Relaxed structures from a DFT study of the aqueous equilibrium H3NSO3 ⇌ H2NSO3⁻ + H⁺; ligand, in any protonation state: sulfamate

They can include metastable forms and fragments. Learned potentials proposed many of the starting structures.

A dissolved species (3 H, 1 N, 3 O and 1 S atoms, singlet), relaxed in B3LYP-D4 in a continuum of water:
8
pbc="F F F"
O 0.688 1.704 0.362
S 0.476 0.61 -0.552
N -0.446 -0.569 0.515
O 1.637 -0.175 -0.89
O -0.477 0.832 -1.61
H -0.665 -1.431 -0.006
H 0.117 -0.82 1.341
H -1.33 -0.149 0.839

A dissolved species with 12 outer waters (27 H, 1 N, 15 O and 1 S atoms, singlet), relaxed in B3LYP-D4 in a continuum of water:
44
pbc="F F F"
O 0.267 3.084 0.7
S 0.301 2.09 -0.352
N 0.932 0.669 0.45
O -1.011 1.651 -0.807
O 1.252 2.335 -1.414
H 1.83 0.904 0.959
H 0.217 0.296 1.135
H 1.178 -0.081 -0.259
O 3.434 1.088 1.527
H 3.535 0.813 2.451
H 3.827 0.353 0.989
O -3.384 -0.489 1.079
H -3.034 -0.787 0.212
H -3.556 0.47 0.937
O -0.227 -2.919 -0.521
H -0.389 -3.845 -0.754
H -0.07 -2.899 0.461
O -0.949 -0.179 2.303
H -1.85 -0.296 1.903
H -0.975 0.672 2.8
O 1.171 0.241 -3.556
H 0.236 0.003 -3.769
H 1.121 1.066 -3.041
O 0.214 -2.655 2.146
H -0.14 -1.753 2.329
H 1.162 -2.599 2.338
O -1.994 -0.971 -1.358
H -1.364 -1.668 -1.056
H -1.562 -0.12 -1.149
O 4.235 -0.873 -0.197
H 4.568 -1.705 0.171
H 3.376 -1.103 -0.628
O -1.386 -0.668 -4.045
H -2.01 -0.027 -4.418
H -1.696 -0.817 -3.118
O -0.873 2.4 3.279
H -0.225 2.573 3.978
H -0.471 2.765 2.467
O 1.768 -1.249 -1.351
H 1.557 -0.822 -2.22
H 1.1 -1.957 -1.196
O -3.423 2.254 0.582
H -2.604 2.165 0.053
H -4.086 2.59 -0.039

A dissolved species with 12 outer waters (27 H, 1 N, 15 O and 1 S atoms, singlet), relaxed in B3LYP-D4 in a continuum of water:
44
pbc="F F F"
O -2.56 -0.518 1.376
S -1.985 -0.859 0.098
N -0.278 -0.529 0.312
O -2.012 -2.278 -0.229
O -2.347 0.011 -1.007
H -0.127 0.509 0.505
H 0.125 -1.103 1.098
H 0.253 -0.797 -0.556
O -2.489 2.815 -0.059
H -2.656 1.963 -0.501
H -1.631 2.66 0.398
O -1.459 4.619 -1.853
H -1.888 4.53 -2.718
H -1.937 3.986 -1.259
O 1.582 2.169 3.031
H 2.536 2.217 2.867
H 1.427 1.26 3.395
O -0.601 -3.393 -2.438
H -1.208 -3.079 -1.738
H -1.13 -3.383 -3.25
O 1.124 -1.277 -2.027
H 0.561 -2.039 -2.305
H 0.743 -0.483 -2.478
O 0.826 3.157 -1.666
H 0.08 3.797 -1.806
H 1.632 3.607 -1.959
O -0.239 0.923 -2.93
H -1.022 0.74 -2.38
H 0.182 1.71 -2.514
O 0.985 -0.307 4.012
H 1.535 -0.593 4.756
H 1.051 -1.033 3.346
O 0.07 2.129 0.773
H 0.662 2.225 1.562
H 0.526 2.529 -0.002
O 1.078 -2.222 2.067
H 1.791 -2.284 1.385
H 0.5 -3.013 1.941
O 2.861 -2.197 -0.033
H 3.621 -1.606 0.081
H 2.334 -1.798 -0.761
O -0.784 -4.184 1.54
H -0.454 -4.939 1.029
H -1.279 -3.642 0.895

A dissolved species with 12 outer waters (27 H, 1 N, 15 O and 1 S atoms, singlet), relaxed in B3LYP-D4 in a continuum of water:
44
pbc="F F F"
O 0.382 -0.992 2.898
S 0.035 0.104 2.019
N 0.258 -0.568 0.407
O -1.369 0.477 2.024
O 0.951 1.226 2.036
H 1.251 -0.898 0.268
H -0.379 -1.389 0.252
H 0.026 0.183 -0.309
O -3.397 -0.801 0.326
H -2.836 -0.301 0.948
H -3.29 -0.33 -0.533
O 1.641 2.395 -2.707
H 1.52 3.303 -3.022
H 2.452 2.425 -2.137
O 3.653 0.847 1.082
H 3.483 -0.058 0.736
H 2.805 1.091 1.501
O -0.068 -3.732 2.138
H -0.637 -3.506 1.369
H 0.053 -2.871 2.581
O -1.802 2.98 0.53
H -2.694 2.94 0.111
H -1.79 2.24 1.164
O -2.943 0.571 -2.047
H -1.993 0.837 -1.965
H -3.051 0.192 -2.932
O -1.527 -2.727 -0.006
H -1.538 -3.075 -0.91
H -2.321 -2.135 0.076
O 2.509 -3.967 1.239
H 1.563 -3.952 1.538
H 2.578 -4.733 0.649
O -0.473 1.426 -1.319
H 0.28 1.831 -1.823
H -0.844 2.124 -0.725
O 2.826 -1.581 0.023
H 2.768 -2.486 0.435
H 3.029 -1.725 -0.914
O 3.896 2.381 -1.166
H 4.164 3.266 -0.875
H 3.807 1.851 -0.332
O -4.181 2.748 -0.886
H -4.93 2.431 -0.359
H -3.864 1.957 -1.381

A dissolved species (2 H, 1 N, 3 O and 1 S atoms, charge -1, singlet), relaxed in B3LYP-D4 in a continuum of water:
7
pbc="F F F"
O 1.362 1.136 -0.306
S 0.38 0.076 -0.535
N -0.672 0.203 0.76
O -0.472 0.292 -1.706
O 0.991 -1.261 -0.528
H -1.418 -0.492 0.676
H -0.172 0.047 1.639

A dissolved species with 12 outer waters (26 H, 1 N, 15 O and 1 S atoms, charge -1, singlet), relaxed in B3LYP-D4 in a continuum of water:
43
pbc="F F F"
O 2.327 -0.699 -1.024
S 1.12 -1.513 -0.841
N 0.404 -0.899 0.525
O 0.125 -1.323 -1.903
O 1.436 -2.927 -0.629
H -0.482 -1.378 0.732
H 1.032 -0.976 1.34
O 2.341 -0.842 2.823
H 2.051 -0.435 3.652
H 2.801 -0.131 2.307
O 2.649 -3.49 1.925
H 2.571 -2.597 2.321
H 2.259 -3.384 1.035
O -2.632 -0.949 -1.27
H -1.714 -1.135 -1.554
H -2.635 -1.15 -0.302
O 2.127 1.919 -2.146
H 2.301 1.023 -1.792
H 1.238 1.815 -2.565
O -0.327 1.195 -3.187
H -0.167 0.292 -2.842
H -1.047 1.533 -2.603
O 3.508 0.859 1.056
H 3.035 1.71 0.918
H 3.199 0.304 0.311
O -2.3 1.835 -1.328
H -1.657 1.923 -0.586
H -2.547 0.882 -1.3
O 1.965 3.076 0.286
H 2.197 4.016 0.301
H 2.025 2.786 -0.665
O -2.442 -1.407 1.422
H -3.097 -1.966 1.866
H -2.45 -0.541 1.904
O -2.305 1.081 2.571
H -1.587 1.452 2.001
H -1.935 1.066 3.467
O -0.437 1.786 0.719
H 0.351 2.373 0.658
H -0.085 0.873 0.571
O -4.458 -2.414 -2.724
H -4.949 -1.763 -3.246
H -3.808 -1.88 -2.206

A dissolved species with 12 outer waters (26 H, 1 N, 15 O and 1 S atoms, charge -1, singlet), relaxed in B3LYP-D4 in a continuum of water:
43
pbc="F F F"
O 0.674 -1.489 -0.187
S -0.707 -1.892 0.11
N -1.199 -0.828 1.279
O -1.629 -1.683 -1.011
O -0.775 -3.262 0.628
H -2.167 -1.038 1.572
H -0.564 -0.861 2.092
O 0.901 2.788 1.219
H -0.037 2.548 1.045
H 1.24 3.063 0.338
O -1.659 1.865 0.402
H -1.407 0.945 0.655
H -1.323 1.994 -0.522
O 0.923 -0.944 3.472
H 1.036 -1.902 3.279
H 1.489 -0.486 2.816
O -0.722 2.348 -2.115
H 0.209 2.62 -1.956
H -0.675 1.468 -2.56
O 3.476 0.998 -1.201
H 3.029 0.323 -1.761
H 3.189 0.767 -0.289
O -4.161 -1.185 1.693
H -4.176 -0.646 0.868
H -4.505 -0.596 2.381
O 1.853 3.162 -1.389
H 2.513 2.417 -1.399
H 2.301 3.927 -1.781
O 2.211 0.355 1.261
H 1.643 -0.251 0.741
H 1.712 1.21 1.289
O 1.939 -0.911 -2.562
H 1.516 -1.25 -1.741
H 2.366 -1.679 -2.97
O -0.694 -0.176 -3.245
H 0.255 -0.421 -3.203
H -1.091 -0.696 -2.516
O -3.786 0.2 -0.703
H -3.248 0.939 -0.35
H -3.11 -0.462 -0.95
O 0.965 -3.674 2.8
H 0.377 -3.623 2.014
H 1.816 -3.982 2.454

A dissolved species with 12 outer waters (26 H, 1 N, 15 O and 1 S atoms, charge -1, singlet), relaxed in B3LYP-D4 in a continuum of water:
43
pbc="F F F"
O 1.804 0.964 -0.701
S 0.971 -0.221 -0.922
N 0.012 -0.355 0.424
O 0.03 -0.056 -2.033
O 1.786 -1.439 -1.045
H -0.718 -1.068 0.271
H 0.566 -0.644 1.245
O 1.302 -1.229 3.025
H 1.332 -0.273 3.244
H 2.136 -1.4 2.534
O -1.441 2.399 -2.256
H -0.965 1.544 -2.257
H -2.124 2.288 -1.552
O -1.877 -2.624 0.016
H -1.206 -3.128 -0.512
H -2.111 -3.184 0.771
O 0.068 -3.685 -1.589
H 0.777 -3.05 -1.36
H -0.328 -3.291 -2.4
O 0.497 3.498 -0.561
H 1.093 2.723 -0.609
H -0.202 3.267 -1.218
O 3.57 -1.479 1.342
H 3.668 -0.502 1.44
H 3.087 -1.585 0.5
O 3.439 1.317 1.555
H 2.748 1.46 2.24
H 2.926 1.295 0.722
O -1.009 -2.105 -3.626
H -1.976 -2.079 -3.56
H -0.699 -1.335 -3.101
O -0.798 2.115 1.51
H -0.584 1.237 1.103
H -0.377 2.749 0.884
O -3.18 1.931 -0.118
H -2.466 1.987 0.55
H -3.263 0.973 -0.339
O -3.453 -0.659 -1.089
H -2.905 -1.383 -0.706
H -3.117 -0.549 -1.992
O 1.256 1.579 3.307
H 1.24 2.123 4.108
H 0.49 1.876 2.756
